Relaxed structures: P4/nmm HfSiS(001) on Fm-3m RbCl(100)

9 cells of HfSiS(001) on 5 of RbCl(100), with [010] along [01-3]; the film is strained by −1.7% and −1.7% in the plane and +1.8% along its normal. The learned potential PET-MAD placed the film on the substrate, for up to three pairs of terminations. DFT then relaxed up to 6 Å on each side of the interface, with the rest of the substrate held and the rest of the film rigid, and the same atoms of each slab alone.

The interface (30 Cl, 36 Hf, 30 Rb, 36 S and 36 Si atoms), relaxed in r2SCAN+rVV10:
168
Lattice="4.634 9.268 0 -9.268 4.634 0 0 0 48" pbc="T T F"
Cl -0.005 0.005 6.948
Cl -4.639 4.639 6.948
Cl -0.005 4.639 6.948
Cl -4.639 9.273 6.948
Cl -0.005 9.273 6.948
Rb -2.32 2.321 6.951
Rb -6.954 6.955 6.951
Rb -2.32 6.955 6.951
Rb 2.314 6.955 6.951
Rb -2.32 11.589 6.951
Cl -2.314 2.325 10.198
Rb -9.26 4.642 10.208
Rb -4.626 4.642 10.208
Rb 0.008 4.642 10.208
Cl -6.948 6.958 10.198
Cl -2.314 6.959 10.198
Cl 2.32 6.959 10.198
Rb -4.626 9.276 10.208
Rb 0.008 9.276 10.208
Cl -2.314 11.592 10.198
Cl 0 0 13.493
Rb -2.317 2.317 13.493
Cl -4.634 4.634 13.493
Cl 0 4.634 13.493
Rb -6.951 6.951 13.493
Rb -2.317 6.951 13.493
Rb 2.317 6.951 13.493
Cl -4.634 9.268 13.493
Cl 0 9.268 13.493
Rb -2.317 11.585 13.493
Rb 0 0 16.77
Cl -2.317 2.317 16.77
Rb -4.634 4.634 16.77
Rb 0 4.634 16.77
Cl -6.951 6.951 16.77
Cl -2.317 6.951 16.77
Cl 2.317 6.951 16.77
Rb -4.634 9.268 16.77
Rb 0 9.268 16.77
Cl -2.317 11.585 16.77
Cl -4.635 4.621 20.029
Cl -0.001 4.629 20.044
Rb -6.953 6.942 19.992
Cl -4.631 9.26 20.039
Cl 4.628 9.259 20.037
Rb -2.32 2.31 20.065
Rb -2.316 6.94 20.063
Rb 2.317 6.943 20.073
Cl 0 9.258 20.104
Rb -2.32 11.573 20.058
Cl -6.941 6.95 23.178
Rb -0.009 0.027 23.28
Cl -2.347 2.357 23.343
Rb -4.664 4.614 23.267
Rb 0.031 4.636 23.294
Cl -2.29 6.882 23.338
Rb -4.617 9.233 23.285
Cl -2.373 11.557 23.325
Cl 2.371 6.977 23.363
Rb -0.004 9.261 23.397
S -0.864 3.797 26.654
S -3.972 5.338 26.654
S -7.056 6.882 26.688
S 0.654 6.882 26.651
S -2.42 8.447 26.655
S -5.505 9.962 26.654
S 2.214 9.957 26.652
S -0.857 11.516 26.656
S -3.965 13.07 26.654
Hf -0.101 1.478 27.674
Hf -3.189 3.015 27.657
Hf -6.282 4.567 27.673
Hf 1.443 4.565 27.674
Hf -1.647 6.117 27.656
Hf -4.737 7.655 27.674
Hf 2.981 7.654 27.654
Hf -0.102 9.2 27.679
Hf -3.185 10.746 27.659
Si -1.647 2.249 29.809
Si 0.67 3.022 29.814
Si -4.734 3.793 29.809
Si -2.419 4.566 29.804
Si -7.826 5.338 29.813
Si -0.104 5.34 29.809
Si -5.508 6.11 29.813
Si 2.216 6.112 29.808
Si -3.191 6.883 29.809
Si -0.876 7.655 29.811
Si -6.28 8.428 29.814
Si 1.443 8.426 29.81
Si -3.962 9.202 29.809
Si 3.758 9.198 29.808
Si -1.646 9.974 29.812
Si 0.673 10.745 29.811
Si -4.737 11.518 29.804
Si -2.419 12.29 29.809
Hf -0.874 3.794 31.965
Hf -3.963 5.338 31.965
Hf -7.053 6.883 31.965
Hf 0.671 6.883 31.965
Hf -2.419 8.428 31.965
Hf -5.508 9.972 31.965
Hf 2.215 9.972 31.965
Hf -0.874 11.517 31.965
Hf -3.963 13.062 31.965
S -0.102 1.477 32.889
S -3.192 3.022 32.889
S -6.281 4.566 32.889
S 1.442 4.566 32.889
S -1.647 6.111 32.889
S -4.736 7.656 32.889
S 2.987 7.656 32.889
S -0.102 9.2 32.889
S -3.192 10.745 32.889
S -0.874 3.795 34.87
S -3.963 5.339 34.87
S -7.052 6.884 34.87
S 0.671 6.884 34.87
S -2.418 8.429 34.87
S -5.508 9.973 34.87
S 2.216 9.973 34.87
S -0.874 11.518 34.87
S -3.963 13.063 34.87
Hf -0.101 1.477 35.794
Hf -3.191 3.022 35.794
Hf -6.28 4.566 35.794
Hf 1.443 4.566 35.794
Hf -1.646 6.111 35.794
Hf -4.735 7.656 35.794
Hf 2.988 7.656 35.794
Hf -0.101 9.2 35.794
Hf -3.191 10.745 35.794
Si -1.646 2.251 37.933
Si 0.669 3.023 37.932
Si -4.736 3.796 37.933
Si -2.42 4.568 37.932
Si -7.825 5.34 37.933
Si -0.102 5.34 37.933
Si -5.509 6.112 37.932
Si 2.214 6.112 37.932
Si -3.191 6.885 37.933
Si -0.875 7.657 37.932
Si -6.28 8.43 37.933
Si 1.443 8.43 37.933
Si -3.965 9.202 37.932
Si 3.759 9.202 37.932
Si -1.646 9.974 37.933
Si 0.669 10.746 37.932
Si -4.736 11.519 37.933
Si -2.42 12.291 37.932
Hf -0.874 3.795 40.06
Hf -3.963 5.339 40.06
Hf -7.052 6.884 40.06
Hf 0.671 6.884 40.06
Hf -2.418 8.429 40.06
Hf -5.508 9.973 40.06
Hf 2.216 9.973 40.06
Hf -0.874 11.518 40.06
Hf -3.963 13.063 40.06
S -0.102 1.478 41.066
S -3.192 3.022 41.066
S -6.281 4.567 41.066
S 1.442 4.567 41.066
S -1.647 6.112 41.066
S -4.736 7.656 41.066
S 2.987 7.656 41.066
S -0.102 9.201 41.066
S -3.192 10.746 41.066

The strained slab of P4/nmm HfSiS(001) alone (36 Hf, 36 S and 36 Si atoms), relaxed in r2SCAN+rVV10:
108
Lattice="4.634 9.268 0 -9.268 4.634 0 0 0 28" pbc="T T F"
S -0.872 3.793 6.773
S -3.961 5.338 6.773
S -7.051 6.883 6.773
S 0.673 6.883 6.773
S -2.417 8.427 6.773
S -5.506 9.972 6.773
S 2.217 9.972 6.773
S -0.872 11.517 6.773
S -3.961 13.061 6.773
Hf -0.1 1.476 7.783
Hf -3.189 3.021 7.783
Hf -6.278 4.566 7.783
Hf 1.445 4.566 7.783
Hf -1.644 6.11 7.783
Hf -4.734 7.655 7.783
Hf 2.99 7.655 7.783
Hf -0.1 9.2 7.783
Hf -3.189 10.744 7.783
Si -1.645 2.248 9.929
Si 0.673 3.021 9.929
Si -4.734 3.793 9.929
Si -2.417 4.565 9.929
Si -7.823 5.338 9.929
Si -0.1 5.338 9.929
Si -5.506 6.11 9.929
Si 2.217 6.11 9.929
Si -3.189 6.882 9.929
Si -0.872 7.655 9.929
Si -6.278 8.427 9.929
Si 1.445 8.427 9.929
Si -3.961 9.199 9.929
Si 3.762 9.199 9.929
Si -1.644 9.972 9.929
Si 0.673 10.744 9.929
Si -4.734 11.516 9.929
Si -2.417 12.289 9.929
Hf -0.872 3.793 12.084
Hf -3.961 5.337 12.084
Hf -7.051 6.882 12.084
Hf 0.673 6.882 12.084
Hf -2.417 8.427 12.084
Hf -5.506 9.971 12.084
Hf 2.217 9.971 12.084
Hf -0.872 11.516 12.084
Hf -3.961 13.061 12.084
S -0.1 1.476 13.008
S -3.189 3.021 13.008
S -6.279 4.565 13.008
S 1.445 4.565 13.008
S -1.645 6.11 13.008
S -4.734 7.655 13.008
S 2.989 7.655 13.008
S -0.1 9.199 13.008
S -3.189 10.744 13.008
S -0.872 3.794 14.989
S -3.961 5.338 14.989
S -7.05 6.883 14.989
S 0.673 6.883 14.989
S -2.416 8.428 14.989
S -5.506 9.972 14.989
S 2.218 9.972 14.989
S -0.872 11.517 14.989
S -3.961 13.062 14.989
Hf -0.099 1.476 15.913
Hf -3.189 3.021 15.913
Hf -6.278 4.566 15.913
Hf 1.445 4.566 15.913
Hf -1.644 6.11 15.913
Hf -4.733 7.655 15.913
Hf 2.99 7.655 15.913
Hf -0.099 9.2 15.913
Hf -3.189 10.744 15.913
Si -1.644 2.25 18.051
Si 0.672 3.022 18.051
Si -4.733 3.795 18.051
Si -2.418 4.567 18.051
Si -7.823 5.339 18.051
Si -0.099 5.339 18.051
Si -5.507 6.111 18.051
Si 2.216 6.111 18.051
Si -3.189 6.884 18.051
Si -0.873 7.656 18.051
Si -6.278 8.429 18.051
Si 1.445 8.429 18.051
Si -3.962 9.201 18.051
Si 3.761 9.201 18.051
Si -1.644 9.973 18.051
Si 0.672 10.745 18.051
Si -4.733 11.518 18.051
Si -2.418 12.29 18.051
Hf -0.872 3.794 20.178
Hf -3.961 5.338 20.178
Hf -7.05 6.883 20.178
Hf 0.673 6.883 20.178
Hf -2.416 8.428 20.178
Hf -5.506 9.972 20.178
Hf 2.218 9.972 20.178
Hf -0.872 11.517 20.178
Hf -3.961 13.062 20.178
S -0.1 1.477 21.185
S -3.189 3.021 21.185
S -6.279 4.566 21.185
S 1.445 4.566 21.185
S -1.645 6.111 21.185
S -4.734 7.655 21.185
S 2.989 7.655 21.185
S -0.1 9.2 21.185
S -3.189 10.745 21.185
